Relaxed point defects in CoTi2Al3 (P4/mmm)

Each is one defect in a periodic cell, named by the atoms that it adds and removes. Nearby atoms may have rearranged, and its site needn't be the most stable one. Unless it was free, the lattice is the bulk crystal's, which may come from another functional.

One Ti vacancy (Al54Co18Ti35, net moment 0.7 μB), relaxed in r2SCAN:
107
Lattice="0 8.5095 0 8.5095 8.5095 0 17.019 17.019 -21.623" pbc="T T T"
Co 17.019 17.019 -21.618
Co 17.019 19.842 -21.589
Co 17.019 22.706 -21.589
Co 19.842 25.529 -21.589
Co 22.706 25.529 -21.589
Al 18.438 18.438 -20.199
Al 18.441 21.274 -20.227
Al 21.274 21.274 -20.236
Al 18.438 24.11 -20.199
Al 21.274 24.107 -20.227
Al 24.11 24.11 -20.199
Al 24.11 26.947 -20.199
Al 21.274 26.951 -20.227
Al 24.107 29.783 -20.227
Ti 17.019 19.855 -18.219
Ti 19.862 19.862 -18.232
Ti 17.019 22.692 -18.219
Ti 19.862 22.686 -18.232
Ti 22.686 22.686 -18.232
Ti 19.855 25.529 -18.219
Ti 22.692 25.529 -18.219
Ti 22.686 28.371 -18.232
Al 12.764 12.764 -16.21
Al 12.764 15.6 -16.216
Al 15.601 15.601 -16.233
Al 12.764 18.438 -16.216
Al 15.601 18.437 -16.233
Al 18.437 18.437 -16.233
Al 15.6 21.274 -16.216
Al 18.438 21.274 -16.216
Al 18.437 24.111 -16.233
Ti 11.357 11.357 -14.203
Ti 11.357 14.171 -14.203
Ti 14.171 14.171 -14.203
Ti 11.33 17.019 -14.243
Ti 14.198 17.019 -14.243
Ti 17.019 17.019 -14.197
Ti 17.019 19.84 -14.243
Ti 14.171 19.867 -14.203
Ti 17.019 22.708 -14.243
Al 9.928 9.928 -12.217
Al 9.925 12.764 -12.214
Al 12.764 12.764 -12.202
Al 9.928 15.6 -12.217
Al 12.764 15.604 -12.214
Al 15.6 15.6 -12.217
Al 12.764 18.434 -12.214
Al 15.6 18.438 -12.217
Al 15.604 21.274 -12.214
Co 11.342 11.342 -10.822
Co 11.342 14.186 -10.822
Co 14.186 14.186 -10.822
Co 11.351 17.019 -10.819
Co 14.178 17.019 -10.819
Co 17.019 17.019 -10.825
Co 14.186 19.852 -10.822
Co 17.019 19.86 -10.819
Co 17.019 22.687 -10.819
Al 9.926 9.926 -9.426
Al 9.933 12.764 -9.428
Al 12.764 12.764 -9.424
Al 9.926 15.602 -9.426
Al 12.764 15.595 -9.428
Al 15.602 15.602 -9.426
Al 12.764 18.443 -9.428
Al 15.602 18.436 -9.426
Al 15.595 21.274 -9.428
Ti 8.51 8.51 -7.429
Ti 8.51 11.348 -7.424
Ti 11.351 11.351 -7.423
Ti 8.51 14.181 -7.424
Ti 11.351 14.178 -7.423
Ti 14.178 14.178 -7.423
Ti 11.348 17.019 -7.424
Ti 14.181 17.019 -7.424
Ti 14.178 19.86 -7.423
Al 4.255 4.255 -5.402
Al 4.255 7.087 -5.404
Al 7.093 7.093 -5.405
Al 4.255 9.932 -5.404
Al 7.093 9.926 -5.405
Al 9.926 9.926 -5.405
Al 7.087 12.764 -5.404
Al 9.932 12.764 -5.404
Al 9.926 15.602 -5.405
Ti 2.835 2.835 -3.387
Ti 2.835 5.675 -3.387
Ti 5.675 5.675 -3.387
Ti 2.839 8.51 -3.383
Ti 5.67 8.51 -3.383
Ti 8.51 8.51 -3.39
Ti 5.675 11.344 -3.387
Ti 8.51 11.349 -3.383
Ti 8.51 14.18 -3.383
Al 1.418 1.418 -1.38
Al 1.409 4.255 -1.377
Al 4.255 4.255 -1.391
Al 1.418 7.091 -1.38
Al 4.255 7.101 -1.377
Al 7.091 7.091 -1.38
Al 4.255 9.918 -1.377
Al 7.091 9.928 -1.38
Al 7.101 12.764 -1.377
Co 2.838 2.838 -0.002
Co 2.838 5.671 -0.002
Co 5.671 5.671 -0.002
Co 5.671 11.348 -0.002

One Co vacancy (Al54Co17Ti36, net moment 2.2 μB), relaxed in r2SCAN:
107
Lattice="0 8.5095 0 8.5095 8.5095 0 17.019 17.019 -21.623" pbc="T T T"
Al 18.399 18.399 -20.27
Al 18.399 24.149 -20.27
Al 24.149 24.149 -20.27
Al 24.149 26.908 -20.27
Al 18.446 21.274 -20.236
Al 21.274 21.274 -20.239
Al 21.274 24.101 -20.236
Al 21.274 26.956 -20.236
Al 24.101 29.783 -20.236
Ti 17.019 19.834 -18.291
Ti 17.019 22.713 -18.291
Ti 19.834 25.529 -18.291
Ti 22.713 25.529 -18.291
Ti 17.019 17.019 -18.162
Ti 19.86 19.86 -18.24
Ti 19.86 22.687 -18.24
Ti 22.687 22.687 -18.24
Ti 22.687 28.37 -18.24
Al 15.592 15.592 -16.237
Al 15.592 18.446 -16.237
Al 18.446 18.446 -16.237
Al 15.615 21.274 -16.24
Al 18.423 21.274 -16.24
Al 21.274 21.274 -16.23
Al 18.446 24.102 -16.237
Al 21.274 24.125 -16.24
Al 21.274 26.932 -16.24
Ti 11.342 11.342 -14.222
Ti 11.342 14.186 -14.222
Ti 14.186 14.186 -14.222
Ti 11.344 17.019 -14.196
Ti 14.185 17.019 -14.196
Ti 17.019 17.019 -14.231
Ti 14.186 19.852 -14.222
Ti 17.019 19.853 -14.196
Ti 17.019 22.694 -14.196
Al 9.929 9.929 -12.199
Al 9.925 12.764 -12.202
Al 12.764 12.764 -12.21
Al 9.929 15.599 -12.199
Al 12.764 15.603 -12.202
Al 15.599 15.599 -12.199
Al 12.764 18.435 -12.202
Al 15.599 18.439 -12.199
Al 15.603 21.274 -12.202
Co 8.51 8.51 -10.812
Co 8.51 11.345 -10.812
Co 11.353 11.353 -10.812
Co 8.51 14.184 -10.812
Co 11.353 14.175 -10.812
Co 14.175 14.175 -10.812
Co 11.345 17.019 -10.812
Co 14.184 17.019 -10.812
Co 14.175 19.863 -10.812
Al 9.929 9.929 -9.424
Al 9.925 12.764 -9.421
Al 12.764 12.764 -9.413
Al 9.929 15.599 -9.424
Al 12.764 15.603 -9.421
Al 15.599 15.599 -9.424
Al 12.764 18.435 -9.421
Al 15.599 18.439 -9.424
Al 15.603 21.274 -9.421
Ti 8.51 8.51 -7.392
Ti 8.51 11.344 -7.427
Ti 11.342 11.342 -7.401
Ti 8.51 14.185 -7.427
Ti 11.342 14.186 -7.401
Ti 14.186 14.186 -7.401
Ti 11.344 17.019 -7.427
Ti 14.185 17.019 -7.427
Ti 14.186 19.852 -7.401
Al 4.255 4.255 -5.393
Al 4.255 7.106 -5.383
Al 7.083 7.083 -5.386
Al 4.255 9.913 -5.383
Al 7.083 9.936 -5.386
Al 9.936 9.936 -5.386
Al 7.106 12.764 -5.383
Al 9.913 12.764 -5.383
Al 9.936 15.592 -5.386
Ti 8.51 8.51 -3.461
Ti 2.841 2.841 -3.383
Ti 2.841 5.668 -3.383
Ti 5.668 5.668 -3.383
Ti 5.668 11.351 -3.383
Ti 2.815 8.51 -3.332
Ti 5.694 8.51 -3.332
Ti 8.51 11.325 -3.332
Ti 8.51 14.204 -3.332
Al 1.379 1.379 -1.353
Al 1.427 4.255 -1.387
Al 4.255 4.255 -1.384
Al 1.379 7.13 -1.353
Al 4.255 7.082 -1.387
Al 7.13 7.13 -1.353
Al 4.255 9.937 -1.387
Al 7.13 9.889 -1.353
Al 7.082 12.764 -1.387
Co 2.815 2.815 0
Co 0 2.866 0
Co 0 5.644 0
Co 2.815 5.694 0
Co 5.694 5.694 0
Co 2.866 8.51 0
Co 5.644 8.51 0
Co 5.694 11.325 0

One Al vacancy (Al53Co18Ti36, net moment 1.5 μB), relaxed in r2SCAN:
107
Lattice="0 8.5095 0 8.5095 8.5095 0 17.019 17.019 -21.623" pbc="T T T"
Co 17.051 17.052 -21.602
Co 17.008 19.844 -21.595
Co 17.053 22.678 -21.598
Co 19.858 22.724 -21.613
Co 19.843 25.519 -21.595
Co 22.677 25.563 -21.598
Co 22.722 28.369 -21.613
Al 18.509 21.17 -20.275
Al 21.259 21.26 -20.267
Al 21.169 27.019 -20.275
Al 18.444 24.131 -20.226
Al 21.289 24.111 -20.231
Al 24.113 24.114 -20.246
Al 24.13 26.955 -20.226
Al 24.11 29.8 -20.231
Co 18.46 18.461 -20.087
Ti 17.049 17.05 -18.28
Ti 17.032 19.867 -18.279
Ti 17.041 22.714 -18.26
Ti 19.853 22.658 -18.29
Ti 19.865 25.543 -18.279
Ti 22.713 25.551 -18.26
Ti 22.657 28.363 -18.29
Ti 19.838 19.839 -18.191
Ti 22.701 22.702 -18.244
Al 15.612 15.613 -16.238
Al 18.432 18.433 -16.234
Al 15.612 18.456 -16.239
Al 15.604 21.276 -16.243
Al 18.429 21.282 -16.231
Al 21.283 21.285 -16.232
Al 18.455 24.123 -16.239
Al 21.275 24.115 -16.243
Al 21.281 26.939 -16.231
Ti 11.35 11.351 -14.236
Ti 11.348 14.189 -14.207
Ti 14.189 14.19 -14.221
Ti 11.353 17.02 -14.212
Ti 14.192 17.03 -14.217
Ti 17.025 17.026 -14.213
Ti 14.187 19.859 -14.207
Ti 17.019 19.863 -14.212
Ti 17.028 22.703 -14.217
Al 9.935 9.936 -12.21
Al 9.934 12.772 -12.21
Al 12.77 12.772 -12.21
Al 9.934 15.606 -12.208
Al 12.772 15.607 -12.209
Al 15.606 15.607 -12.208
Al 12.771 18.445 -12.21
Al 15.605 18.444 -12.208
Al 15.606 21.283 -12.209
Co 8.518 8.519 -10.817
Co 8.518 11.352 -10.816
Co 11.351 11.352 -10.817
Co 8.518 14.19 -10.815
Co 11.35 14.189 -10.814
Co 14.189 14.19 -10.811
Co 11.351 17.029 -10.816
Co 14.188 17.029 -10.815
Co 14.188 19.861 -10.814
Al 9.935 9.937 -9.417
Al 9.935 12.768 -9.421
Al 12.771 12.773 -9.418
Al 9.933 15.612 -9.423
Al 12.773 15.608 -9.42
Al 15.606 15.607 -9.42
Al 12.767 18.446 -9.421
Al 15.611 18.444 -9.423
Al 15.607 21.284 -9.42
Ti 8.52 8.522 -7.415
Ti 8.517 11.35 -7.422
Ti 11.35 11.351 -7.389
Ti 8.517 14.191 -7.407
Ti 11.353 14.195 -7.421
Ti 14.189 14.19 -7.421
Ti 11.349 17.028 -7.422
Ti 14.19 17.027 -7.407
Ti 14.194 19.864 -7.421
Al 4.273 4.275 -5.393
Al 4.253 7.098 -5.383
Al 7.098 7.099 -5.388
Al 4.271 9.928 -5.396
Al 7.103 9.946 -5.386
Al 9.925 9.926 -5.402
Al 7.097 12.764 -5.383
Al 9.927 12.781 -5.396
Al 9.944 15.613 -5.386
Ti 2.835 2.836 -3.458
Ti 5.683 5.685 -3.355
Ti 5.682 8.518 -3.376
Ti 8.526 8.527 -3.362
Ti 8.517 14.192 -3.376
Ti 2.843 5.667 -3.335
Ti 2.833 8.549 -3.339
Ti 8.548 11.344 -3.339
Ti 5.666 11.353 -3.335
Al 1.457 4.233 -1.351
Al 1.415 7.101 -1.373
Al 4.262 7.11 -1.373
Al 7.104 7.105 -1.362
Al 7.1 9.926 -1.373
Al 4.232 9.968 -1.351
Al 7.109 12.773 -1.373
Al 1.479 1.48 -1.291
Al 4.22 4.221 -1.347
Co 5.664 5.666 -0.009
